Relaxed structures from a DFT study of C on O's site in a stack of amorphous Al2O3 between Mo(110) electrodes with 6.2 more O per nm²

They can include metastable forms and reference structures, such as a clean host or a free molecule. Learned potentials proposed many of the starting structures, and made any amorphous part.

A periodic cell (Al66CMo80O112), relaxed in r2SCAN:
259
Lattice="10.3305 0 0 -0.961 10.8722 0 -0.2995 -0.2662 28.168" pbc="T T T"
Mo 1.616 2.434 0.024
Mo 9.381 2.962 0.035
Mo 6.508 3.813 0.018
Mo 4.098 4.513 -0.001
Mo 8.807 5.811 0.04
Mo 0.983 7.794 0.004
Mo 6.897 1.107 0.123
Mo 4.264 1.665 0.108
Mo 1.068 5.267 0.113
Mo 3.431 9.927 0.074
Mo 0.832 10.6 0.1
Mo 3.588 7.231 0.188
Mo -0.438 9.559 2.134
Mo 7.282 10.164 2.139
Mo 2.955 0.709 2.223
Mo 7.958 2.011 2.222
Mo 2.693 3.43 2.184
Mo 7.704 4.78 2.194
Mo 2.441 6.134 2.227
Mo -0.21 6.876 2.233
Mo 7.466 7.513 2.178
Mo 4.851 8.161 2.204
Mo 0.306 1.388 2.257
Mo 5.332 2.716 2.26
Mo 0.017 4.074 2.259
Mo 5.082 5.436 2.254
Mo 2.169 8.87 2.276
Mo 4.635 10.818 2.257
Mo 9.421 0.366 4.42
Mo 3.906 4.438 4.446
Mo 6.307 6.482 4.419
Mo 1.011 7.856 4.42
Mo 8.686 8.544 4.439
Mo 6.823 1.037 4.469
Mo 4.16 1.711 4.467
Mo 1.508 2.404 4.452
Mo 9.184 3.109 4.459
Mo 6.557 3.735 4.465
Mo 1.247 5.152 4.458
Mo 8.931 5.81 4.47
Mo 3.655 7.169 4.457
Mo 6.062 9.206 4.462
Mo 3.44 9.874 4.468
Mo 0.772 10.555 4.456
Mo 2.708 3.404 6.649
Mo 5.079 5.422 6.63
Mo 7.497 7.546 6.624
Mo -0.434 9.57 6.618
Mo 2.984 0.675 6.715
Mo 0.309 1.406 6.661
Mo 8.007 2.022 6.715
Mo 5.394 2.684 6.681
Mo 0.045 4.104 6.705
Mo 7.724 4.79 6.68
Mo 2.45 6.122 6.658
Mo -0.218 6.848 6.716
Mo 4.878 8.125 6.705
Mo 2.227 8.833 6.714
Mo 7.257 10.234 6.742
Mo 4.679 10.807 6.788
Mo 8.837 5.959 8.76
Mo 6.16 6.214 8.794
Mo 0.989 7.979 8.804
Mo 9.702 0.494 8.87
Mo 4.227 1.629 8.859
Mo 1.597 2.369 8.899
Mo 9.244 3.314 8.901
Mo 6.657 3.589 8.907
Mo 3.958 4.266 8.851
Mo 1.36 5.121 8.853
Mo 6.057 8.806 8.938
Mo 8.765 8.768 8.899
Mo 0.916 10.539 8.879
Mo 3.559 9.707 8.97
Mo 3.584 7.098 9.056
Mo 6.889 1.109 9.153
O 7.508 7.406 10.039
O -0.287 4.992 10.123
O 7.162 10.313 10.127
O 2.645 1.125 10.216
O 1.745 6.673 10.227
O 5.034 0.357 10.271
O -0.021 2.167 10.283
O 2.337 3.857 10.259
O 4.595 5.703 10.26
O 4.558 8.495 10.524
O 6.564 4.247 10.924
O 7.314 1.479 11.441
Al 0.258 6.545 11.365
Al 3.718 0.387 11.603
Al 2.759 3.265 11.837
Al 5.311 5.16 11.83
Al 7.618 7.255 11.81
Al 8.186 -0.011 11.861
Al 7.351 3.108 12.002
Al -0.048 2.175 12.06
O 8.951 6.211 12.131
O 0.464 8.215 12.088
O 9.894 0.456 12.25
O 4.019 2.076 12.169
O 5.943 6.796 12.297
O 8.057 8.92 12.294
Al 4.624 8.148 12.373
O 1.307 10.482 12.386
O 9.032 3.37 12.518
Al -0.378 9.801 12.467
O 3.689 9.917 12.606
O 3.703 4.611 12.652
O 0.92 5.505 12.683
O 3.085 7.317 12.707
Al 2.022 8.835 12.817
O 1.431 2.747 12.901
O 6.117 3.806 13.259
Al 9.608 4.91 13.344
Al 2.504 5.795 13.398
O 6.576 10.529 13.541
Al 4.722 2.67 13.679
Al 7.787 9.333 14.036
Al 4.777 10.439 14.049
O 5.058 8.581 14.13
O 5.623 1.332 14.271
O -0.808 9.635 14.277
O 8.188 5.34 14.376
O 1.728 8.601 14.533
Al 1.766 3.239 14.771
O 0.103 4.102 14.804
Al 6.87 4.26 14.845
O 3.408 2.502 14.875
O 2.262 5.124 15.033
O 7.409 7.977 15.026
O 8.079 2.977 15.372
O -0.255 6.953 15.404
Al 0.147 8.708 15.47
O 3.685 10.473 15.542
O 6.013 5.879 15.617
Al 8.324 6.579 15.579
Al 5.628 7.723 15.611
Al 4.693 1.437 15.941
Al 2.819 9.03 15.853
O 5.657 3.348 15.951
Al 0.757 5.603 16.081
O 1.008 2.349 16.237
Al 9.65 3.163 16.253
O 3.916 7.741 16.338
O 1.351 9.324 16.781
Al 7.179 2.57 16.852
O 6.2 1.092 17.036
O 6.301 9.033 17.049
O 9.192 9.128 17.016
Al 5.661 4.862 17.084
O -0.434 4.713 17.154
O 8.053 6.647 17.32
O 3.498 1.372 17.449
O 1.589 6.504 17.414
O 8.811 2.092 17.58
Al 1.775 1.751 17.696
O 7.206 4.187 17.704
Al 3.413 6.72 17.69
Al 7.786 8.334 17.716
Al 5.689 10.476 17.902
C 4.018 4.91 17.986
Al 0.199 9.607 18.013
O 5.27 6.395 18.228
Al 8.672 5.228 18.478
O 1.159 0.359 18.622
O 4.17 9.922 18.578
Al 4.156 0.506 18.85
O 1.714 3.004 18.983
Al 1.086 6.848 19.101
O 7.555 0.316 19.285
Al 8.49 1.938 19.319
O 2.901 7.597 19.263
Al 2.98 4.197 19.433
O -0.581 6.418 19.483
O 7.504 8.161 19.505
O 0.284 8.621 19.463
O 9.271 3.783 19.71
Al 6.223 6.788 19.677
O 7.425 5.587 19.874
O 2.173 10.364 19.897
O 5.104 1.381 19.963
O 1.955 5.517 20.13
Al 3.369 9.101 20.146
Al 0.449 3.047 20.23
O 9.965 1.424 20.346
O 7.166 2.708 20.307
Al 9.131 7.908 20.407
Al 0.523 10.672 20.465
Al 6.468 0.412 20.788
O 3.743 3.481 20.836
O 4.875 6.647 20.801
Al 7.738 4.271 20.945
Al 3.103 6.564 21.022
Al 5.426 2.809 21.06
O 4.739 9.654 21.15
O -0.905 9.792 21.296
O 2.573 8.125 21.693
Al 9.481 0.479 21.852
O 1.957 0.725 21.859
O 1.086 3.511 21.858
O 6.098 4.392 21.868
O 6.892 10.576 21.938
O 6 1.525 22.22
O 9.041 7.519 22.194
O 8.855 4.698 22.29
Al 2.853 3.798 22.381
O 8.892 2.101 22.472
O 3.414 5.508 22.482
Al 5.292 5.909 22.453
Al 5.844 9.196 22.463
O 6.247 7.487 22.686
Al -0.393 3.448 22.859
Al -1.023 9.139 23.146
Al 2.958 0.844 23.247
Al 7.347 1.916 23.234
O 3.649 2.521 23.306
Al 8.901 6.126 23.292
Al 2.184 8.539 23.359
O -0.165 0.109 23.502
O 2.825 10.159 23.703
O 0.484 8.556 23.879
O 5.335 9.218 24.18
O 7.081 3.292 24.308
O 0.013 5.767 24.286
O 5.14 5.888 24.342
O 7.904 8.971 24.343
O 0.113 3 24.441
O 7.59 6.125 24.446
O 7.354 0.834 24.619
O 2.491 7.296 24.609
Al 6.584 7.678 24.562
Al 0.447 1.237 24.767
O 2.172 1.261 24.804
O 2.538 4.302 24.816
Al 3.469 5.85 25.033
Al 4.118 10.247 24.983
Al 6.443 4.788 25.066
Al 3.527 2.623 25.198
Al 0.674 7.247 25.212
Al 7.5 10.488 25.25
O 4.832 1.107 25.366
Al 0.803 4.439 25.364
Al 6.288 2.133 25.499
O 5.109 3.554 25.739
O 9.872 0.408 26.013
O 1.185 5.951 26.449
O 6.574 7.732 26.456
O -0.375 8.071 26.466
O 4.12 9.398 26.515
O 7.019 4.984 26.815
O 4.036 5.874 26.753
O 7.295 2.307 26.949
O 0.34 3.477 26.869
O 6.733 10.404 26.914
O 2.954 2.646 26.97
Mo 8.369 7.923 27.889
Mo 5.866 6.359 27.968
Mo 5.67 8.923 27.986
Mo 9.359 0.254 28.086

A periodic cell (Al66CMo80O112), relaxed in r2SCAN:
259
Lattice="10.3305 0 0 -0.961 10.8722 0 -0.2995 -0.2662 28.168" pbc="T T T"
Mo 1.637 2.449 0.02
Mo 9.395 2.986 0.034
Mo 6.535 3.835 0.026
Mo 8.821 5.831 0.035
Mo 0.994 7.806 0.009
Mo 3.454 9.933 0.047
Mo 6.91 1.123 0.1
Mo 4.28 1.675 0.098
Mo 1.08 5.276 0.122
Mo 0.842 10.609 0.094
Mo 3.606 7.241 0.172
Mo -0.434 9.566 2.131
Mo 7.285 10.171 2.131
Mo 2.963 0.707 2.211
Mo 7.963 2.014 2.213
Mo 2.703 3.435 2.178
Mo 7.71 4.783 2.188
Mo 2.449 6.142 2.223
Mo -0.208 6.881 2.231
Mo 7.469 7.52 2.172
Mo 4.856 8.167 2.192
Mo 4.64 10.82 2.244
Mo 0.313 1.394 2.253
Mo 5.337 2.715 2.252
Mo 0.023 4.079 2.257
Mo 5.088 5.443 2.251
Mo 2.173 8.871 2.268
Mo 9.417 0.361 4.412
Mo 1.506 2.397 4.446
Mo 9.181 3.106 4.45
Mo 3.902 4.432 4.439
Mo 6.301 6.481 4.412
Mo 1.008 7.854 4.415
Mo 8.68 8.542 4.436
Mo 6.818 1.031 4.46
Mo 4.157 1.706 4.46
Mo 6.554 3.732 4.456
Mo 1.244 5.15 4.453
Mo 8.926 5.81 4.467
Mo 3.65 7.166 4.452
Mo 6.057 9.204 4.456
Mo 3.436 9.87 4.462
Mo 0.769 10.55 4.452
Mo 2.695 3.39 6.644
Mo 5.065 5.41 6.624
Mo 7.482 7.539 6.625
Mo -0.446 9.558 6.617
Mo 2.97 0.659 6.716
Mo 0.297 1.395 6.651
Mo 7.997 2.006 6.694
Mo 5.375 2.663 6.67
Mo 0.032 4.093 6.695
Mo 7.707 4.782 6.669
Mo 2.435 6.11 6.654
Mo -0.234 6.838 6.715
Mo 4.862 8.111 6.702
Mo 2.212 8.818 6.713
Mo 7.239 10.224 6.736
Mo 4.661 10.792 6.786
Mo 3.922 4.237 8.847
Mo 8.814 5.946 8.752
Mo 6.129 6.185 8.798
Mo 0.965 7.964 8.808
Mo 9.673 0.477 8.854
Mo 4.205 1.604 8.871
Mo 1.575 2.347 8.893
Mo 9.224 3.294 8.876
Mo 6.633 3.548 8.87
Mo 1.335 5.107 8.853
Mo 6.027 8.777 8.938
Mo 8.725 8.757 8.903
Mo 0.897 10.519 8.88
Mo 3.534 9.687 8.974
Mo 3.552 7.07 9.055
Mo 6.863 1.083 9.156
O 7.468 7.389 10.04
O -0.323 4.96 10.112
O 7.196 10.24 10.125
O 2.617 1.117 10.24
O 1.706 6.654 10.242
O 5 0.324 10.285
O -0.066 2.129 10.259
O 2.301 3.833 10.253
O 4.561 5.662 10.254
O 4.518 8.452 10.522
O 6.553 4.213 10.843
O 7.31 1.409 11.412
Al 0.204 6.528 11.362
Al 3.692 0.361 11.643
Al 2.727 3.17 11.808
Al 5.293 5.076 11.809
Al 7.556 7.23 11.814
Al 8.17 -0.092 11.876
Al 7.289 3.053 11.949
Al -0.125 2.13 12.024
O 8.886 6.174 12.101
O 0.415 8.18 12.133
O 4.007 2.045 12.203
O 9.869 0.408 12.261
O 5.891 6.729 12.281
O 7.979 8.884 12.346
Al 4.573 8.08 12.356
O 1.271 10.447 12.417
O 8.956 3.318 12.519
Al -0.41 9.768 12.529
O 3.66 4.537 12.627
O 3.643 9.851 12.604
O 0.833 5.468 12.685
O 1.346 2.707 12.848
O 3.033 7.261 12.752
Al 1.984 8.798 12.859
O 6.106 3.82 13.149
Al 9.505 4.879 13.313
Al 2.449 5.692 13.339
O 6.563 10.533 13.581
Al 4.645 2.707 13.777
Al 4.749 10.4 14.03
O 5.09 8.551 14.068
Al 7.718 9.285 14.11
O 5.525 1.273 14.238
O -0.859 9.564 14.331
O 8.116 5.384 14.375
O 1.678 8.595 14.582
Al 1.613 3.063 14.709
O 3.159 2.187 14.8
O -0.041 4.03 14.802
Al 6.671 4.416 14.788
O 2.217 4.913 14.932
O 7.412 7.858 15.055
O 5.154 3.453 15.421
O -0.147 6.855 15.489
Al 5.619 7.711 15.544
Al 0.104 8.641 15.538
O 3.621 10.385 15.517
O 7.751 3.249 15.631
O 5.752 5.87 15.582
Al 8.429 6.535 15.64
Al 4.496 1.294 15.836
Al 2.764 8.966 15.914
Al 0.813 5.407 16.02
O 0.813 2.327 16.264
Al 9.455 3.21 16.297
O 3.977 7.808 16.381
Al 4.842 4.683 16.669
O 6.407 9.306 16.827
O 1.313 9.114 16.909
O 6.013 1.16 16.99
Al 6.872 2.697 17.074
O 9.137 8.981 17.052
O -0.451 4.725 17.175
O 3.414 1.359 17.403
O 1.917 5.924 17.427
O 8.093 6.554 17.351
Al 1.709 1.771 17.669
O 8.579 2.294 17.663
C 3.373 5.294 17.742
Al 7.569 8.254 17.746
O 5.956 3.961 17.827
Al 5.646 10.545 17.797
Al 4.1 7.095 17.989
Al 0.087 9.605 18.035
O 5.779 7.343 18.293
O 4.152 9.951 18.533
O 1.095 0.389 18.556
Al 8.972 5.471 18.597
Al 4.19 0.584 18.797
O 1.726 2.987 18.992
Al 1.414 6.664 19.009
O 7.529 0.295 19.233
O 2.908 7.709 19.231
Al 8.476 1.824 19.328
Al 3.005 4.222 19.288
O -0.285 6.679 19.369
O 7.73 8.266 19.602
O 0.31 8.975 19.64
O 9.438 4.009 19.754
O 7.595 5.666 19.82
Al 6.441 6.963 19.841
O 5.213 1.446 19.862
O 2.247 10.551 19.963
O 7.304 2.785 20.249
Al 0.48 3.053 20.232
O 2.067 5.508 20.21
Al 3.344 9.2 20.172
O 9.937 1.46 20.331
Al 0.531 10.651 20.445
Al 9.3 8.104 20.477
O 3.861 3.554 20.681
O 4.927 6.598 20.724
Al 6.471 0.424 20.766
Al 5.556 2.894 20.913
Al 7.89 4.334 20.9
Al 3.187 6.562 21.099
O 4.769 9.672 21.126
O -0.941 9.848 21.444
O 2.632 8.14 21.702
O 1.155 3.511 21.84
O 6.222 4.444 21.794
Al 9.519 0.528 21.914
O 1.855 0.734 21.882
O 6.893 10.655 21.927
O 6.046 1.621 22.132
Al 2.939 3.789 22.236
O 9.172 7.541 22.214
O 8.943 4.743 22.301
Al 5.389 5.913 22.419
Al 5.897 9.226 22.434
O 8.948 2.155 22.482
O 3.521 5.479 22.501
O 6.335 7.509 22.558
Al -0.315 3.489 22.863
Al 2.936 0.875 23.22
Al 7.373 1.957 23.197
O 3.644 2.541 23.238
Al -0.994 9.174 23.204
Al 8.979 6.163 23.306
Al 2.23 8.579 23.373
O -0.234 0.158 23.622
O 2.861 10.213 23.657
O 0.538 8.627 23.923
O 5.318 9.173 24.118
O 7.138 3.324 24.288
O 0.075 5.815 24.313
O 5.222 5.991 24.32
O 7.897 8.988 24.335
O 7.638 6.159 24.421
O 0.162 3.058 24.452
Al 6.583 7.683 24.547
O 7.342 0.842 24.575
O 2.537 7.313 24.596
Al 0.477 1.31 24.817
O 2.198 1.299 24.792
O 2.585 4.341 24.862
Al 4.172 10.295 24.939
Al 6.494 4.819 25.049
Al 3.536 5.872 25.013
Al 3.549 2.67 25.163
Al 0.727 7.293 25.237
Al 7.576 10.559 25.207
O 4.85 1.151 25.326
Al 0.858 4.487 25.384
Al 6.302 2.176 25.466
O 5.127 3.604 25.638
O 9.901 0.484 26.062
O 6.586 7.744 26.442
O 1.222 6.002 26.483
O -0.359 8.106 26.466
O 4.152 9.456 26.478
O 4.081 5.896 26.739
O 7.033 5.002 26.802
O 7.296 2.329 26.93
O 0.371 3.499 26.868
O 6.769 10.428 26.88
O 2.989 2.661 26.958
Mo 8.386 7.943 27.883
Mo 5.883 6.378 27.958
Mo 5.688 8.949 27.96
Mo 9.364 0.263 28.099
Mo 3.822 4.256 28.161

A periodic cell (Al66CMo80O112, net moment 1 μB), relaxed in r2SCAN:
259
Lattice="10.3305 0 0 -0.961 10.8722 0 -0.2995 -0.2662 28.168" pbc="T T T"
Mo 1.614 2.427 0.026
Mo 9.385 2.963 0.039
Mo 6.514 3.806 -0.001
Mo 8.817 5.808 0.046
Mo 0.991 7.791 0.005
Mo 6.915 1.1 0.117
Mo 4.27 1.654 0.095
Mo 1.072 5.261 0.115
Mo 3.441 9.913 0.064
Mo 0.835 10.588 0.094
Mo 3.601 7.235 0.183
Mo -0.43 9.556 2.134
Mo 7.289 10.159 2.139
Mo 2.966 0.699 2.218
Mo 7.966 2.008 2.219
Mo 5.341 2.713 2.245
Mo 2.705 3.42 2.174
Mo 7.714 4.78 2.195
Mo 5.088 5.424 2.233
Mo 2.454 6.123 2.22
Mo -0.202 6.871 2.237
Mo 7.472 7.51 2.176
Mo 4.86 8.155 2.202
Mo 0.315 1.383 2.257
Mo 0.026 4.068 2.261
Mo 2.175 8.863 2.279
Mo 4.643 10.812 2.252
Mo 9.43 0.361 4.42
Mo 3.919 4.431 4.437
Mo 6.315 6.477 4.418
Mo 1.023 7.848 4.419
Mo 8.695 8.539 4.442
Mo 6.831 1.032 4.469
Mo 4.171 1.704 4.463
Mo 1.518 2.398 4.452
Mo 9.193 3.104 4.46
Mo 6.565 3.731 4.459
Mo 1.26 5.145 4.457
Mo 8.94 5.805 4.472
Mo 3.667 7.16 4.457
Mo 6.072 9.201 4.462
Mo 3.451 9.867 4.469
Mo 0.783 10.549 4.458
Mo 2.719 3.396 6.648
Mo 5.091 5.415 6.633
Mo 7.508 7.543 6.629
Mo -0.424 9.563 6.618
Mo 2.993 0.668 6.716
Mo 0.318 1.399 6.664
Mo 8.015 2.017 6.714
Mo 5.402 2.677 6.683
Mo 0.057 4.096 6.707
Mo 7.732 4.788 6.684
Mo 2.462 6.112 6.66
Mo -0.207 6.842 6.721
Mo 4.886 8.117 6.712
Mo 2.238 8.823 6.718
Mo 7.263 10.23 6.745
Mo 4.687 10.798 6.793
Mo 8.846 5.954 8.766
Mo 6.168 6.207 8.806
Mo 0.998 7.974 8.805
Mo 9.715 0.494 8.873
Mo 4.244 1.619 8.868
Mo 1.619 2.367 8.907
Mo 9.254 3.305 8.899
Mo 6.661 3.576 8.916
Mo 3.959 4.265 8.861
Mo 1.371 5.114 8.862
Mo 8.763 8.763 8.903
Mo 0.924 10.535 8.877
Mo 6.059 8.792 8.951
Mo 3.571 9.704 8.981
Mo 3.596 7.091 9.072
Mo 6.898 1.114 9.178
O 7.515 7.406 10.045
O -0.288 4.958 10.099
O 7.197 10.292 10.118
O 2.668 1.106 10.207
O 1.738 6.67 10.234
O 5.044 0.351 10.282
O -0.009 2.16 10.272
O 2.353 3.848 10.267
O 4.616 5.687 10.263
O 4.553 8.485 10.524
O 6.568 4.217 10.916
O 7.337 1.462 11.417
Al 0.279 6.577 11.408
Al 3.745 0.413 11.649
Al 7.623 7.258 11.83
Al 8.205 -0.039 11.874
Al 2.765 3.292 11.873
Al 5.329 5.138 11.86
Al 7.341 3.086 12.03
Al -0.043 2.178 12.058
O 8.967 6.217 12.109
O 0.478 8.25 12.09
O 9.911 0.454 12.232
O 4.04 2.111 12.177
O 5.947 6.789 12.287
O 8.037 8.928 12.307
Al 4.634 8.142 12.411
O 1.325 10.507 12.403
O 9.03 3.368 12.497
Al -0.358 9.827 12.518
O 3.704 9.915 12.614
O 3.702 4.639 12.662
O 0.928 5.508 12.688
O 3.083 7.328 12.725
Al 2.043 8.859 12.848
O 1.429 2.745 12.889
O 6.113 3.83 13.248
Al 9.61 4.897 13.357
Al 2.504 5.806 13.432
O 6.591 10.551 13.554
Al 4.731 2.692 13.735
O 5.098 8.582 14.139
Al 7.771 9.329 14.07
Al 4.792 10.435 14.082
O 5.616 1.322 14.26
O -0.816 9.639 14.291
O 8.182 5.355 14.354
O 1.722 8.635 14.55
Al 1.747 3.227 14.805
O 0.089 4.067 14.787
O 3.375 2.47 14.866
Al 6.831 4.314 14.875
O 2.246 5.107 15.038
O 7.421 7.954 15.035
O 8.05 3.015 15.37
O -0.22 6.947 15.375
Al 0.145 8.713 15.499
O 5.986 5.866 15.595
Al 8.368 6.577 15.571
O 3.692 10.468 15.554
Al 5.625 7.711 15.671
O 5.618 3.344 15.903
Al 2.813 9.032 15.892
Al 4.665 1.447 15.96
Al 0.791 5.621 16.12
O 0.97 2.318 16.243
Al 9.625 3.163 16.251
O 3.892 7.726 16.312
Al 7.124 2.615 16.841
O 1.345 9.345 16.802
O 6.344 9.138 16.973
O 9.203 9.106 17.006
O 6.158 1.128 17.058
O -0.424 4.713 17.147
Al 5.597 4.957 17.159
O 8.113 6.657 17.301
O 3.448 1.317 17.438
O 1.605 6.554 17.409
O 8.761 2.113 17.574
Al 1.734 1.716 17.707
O 7.168 4.23 17.689
Al 3.53 6.661 17.715
Al 7.761 8.337 17.688
C 3.855 4.744 17.846
Al 5.68 10.501 17.884
Al 0.183 9.588 18.031
O 5.46 6.718 18.063
Al 8.667 5.25 18.461
O 4.171 9.903 18.559
O 1.122 0.329 18.659
Al 4.143 0.484 18.83
O 1.629 2.928 19.007
Al 1.117 6.815 19.092
O 7.531 0.314 19.29
Al 8.443 1.933 19.303
Al 2.921 4.131 19.313
O 2.919 7.561 19.279
O -0.563 6.432 19.467
O 7.543 8.204 19.49
O 0.288 8.656 19.522
Al 6.232 6.847 19.607
O 9.236 3.812 19.71
O 5.095 1.359 19.941
O 7.424 5.633 19.868
O 2.189 10.348 19.906
O 1.947 5.474 20.117
Al 3.381 9.078 20.121
Al 0.389 3.033 20.228
O 7.138 2.726 20.283
O 9.879 1.438 20.359
Al 9.128 7.892 20.393
Al 0.529 10.585 20.469
Al 6.439 0.397 20.777
O 3.727 3.463 20.759
O 4.895 6.622 20.755
Al 7.725 4.291 20.913
Al 5.413 2.811 20.996
Al 3.116 6.532 20.971
O 4.733 9.633 21.139
O -0.939 9.8 21.335
O 2.59 8.091 21.696
Al 9.444 0.482 21.852
O 1.929 0.668 21.871
O 1.057 3.485 21.853
O 6.092 4.377 21.852
O 6.857 10.58 21.956
O 5.955 1.529 22.198
O 9.044 7.514 22.194
Al 2.844 3.783 22.272
O 8.834 4.696 22.298
Al 5.291 5.891 22.41
Al 5.829 9.178 22.447
O 8.854 2.098 22.511
O 3.415 5.482 22.46
O 6.238 7.472 22.685
Al -0.417 3.441 22.852
Al -1.03 9.139 23.132
Al 2.946 0.846 23.234
Al 7.288 1.917 23.223
O 3.598 2.548 23.3
Al 8.895 6.127 23.289
Al 2.19 8.539 23.342
O -0.233 0.116 23.54
O 2.83 10.166 23.699
O 0.486 8.576 23.879
O 5.328 9.199 24.173
O 7.001 3.286 24.316
O 0.003 5.789 24.307
O 5.134 5.857 24.328
O 0.1 3.025 24.445
O 7.907 8.961 24.351
O 7.589 6.128 24.457
Al 6.582 7.684 24.547
O 7.302 0.826 24.622
O 2.483 7.3 24.613
Al 0.433 1.261 24.757
O 2.156 1.261 24.801
O 2.535 4.314 24.901
Al 3.47 5.856 25.006
Al 4.136 10.272 24.957
Al 6.441 4.804 25.071
Al 3.483 2.632 25.19
Al 0.67 7.274 25.207
Al 7.525 10.514 25.202
O 4.8 1.131 25.366
Al 0.791 4.458 25.366
Al 6.265 2.134 25.518
O 5.097 3.567 25.863
O 9.864 0.452 26.025
O 1.159 5.984 26.481
O 6.576 7.732 26.46
O -0.366 8.108 26.482
O 4.143 9.449 26.513
O 4.044 5.907 26.741
O 7.043 4.99 26.819
O 7.314 2.302 26.944
O 0.339 3.482 26.876
O 6.761 10.4 26.903
O 2.934 2.623 26.976
Mo 8.382 7.936 27.893
Mo 5.882 6.37 27.964
Mo 5.685 8.933 27.977
Mo 9.365 0.251 28.077
Mo 3.835 4.246 28.093
